Relaxed point defects in SrAuSn3 (I4mm)

Each is one defect in a periodic cell, named by the atoms that it adds and removes. Nearby atoms may have rearranged, and its site needn't be the most stable one. Unless it was free, the lattice is the bulk crystal's, which may come from another functional.

One Sn vacancy (Au10Sn29Sr10), relaxed in r2SCAN:
49
Lattice="-9.9889 4.9945 0 -4.9945 -9.9889 0 -4.9945 4.9945 11.1401" pbc="T T T"
Sr -9.992 -4.979 0.014
Sr -10.033 -0.058 0.011
Sr -4.947 0.032 0.02
Sn -12.829 -2.534 1.118
Sn -7.511 -2.518 1.127
Sn -2.488 -2.506 1.133
Sn -7.481 2.519 1.141
Sn -7.16 -7.434 1.165
Sn -10.175 -2.543 2.611
Sn -4.833 2.543 2.629
Sn -4.98 -2.364 2.747
Sn -7.385 -5.015 2.819
Sn -12.606 -4.943 2.798
Sn -12.661 -0.115 2.78
Sn -7.492 -0.007 2.821
Sn -2.322 0.104 2.782
Sn -10.003 2.357 2.766
Au -10.002 -4.989 3.905
Au -10.111 -0.147 3.945
Au -4.875 0.135 3.953
Au -14.997 0.309 4.149
Au -9.97 4.696 4.146
Sr -12.469 -2.493 5.53
Sr -7.523 -2.53 5.525
Sr -7.451 2.53 5.505
Sr -2.506 2.481 5.53
Sr -12.477 2.492 5.551
Sn -9.997 -4.99 6.601
Sn -9.987 0.009 6.624
Sn -4.994 -0.034 6.637
Sn -14.991 -0.051 6.751
Sn -9.975 5.06 6.751
Sn -9.983 -2.495 8.32
Sn -17.537 -0.003 8.342
Sn -7.5 -0.007 8.313
Sn -9.971 2.501 8.324
Sn -5.006 2.482 8.295
Sn -14.991 -2.486 8.438
Sn -12.448 -0.007 8.352
Sn -14.965 2.492 8.357
Sn -12.512 4.997 8.368
Sn -7.446 5.012 8.359
Au -12.476 -2.488 9.627
Au -17.456 2.504 9.584
Au -12.457 2.497 9.592
Au -7.48 2.489 9.585
Au -12.543 7.494 9.604
Sr -9.972 0.094 11.104
Sr -15.004 9.894 11.112
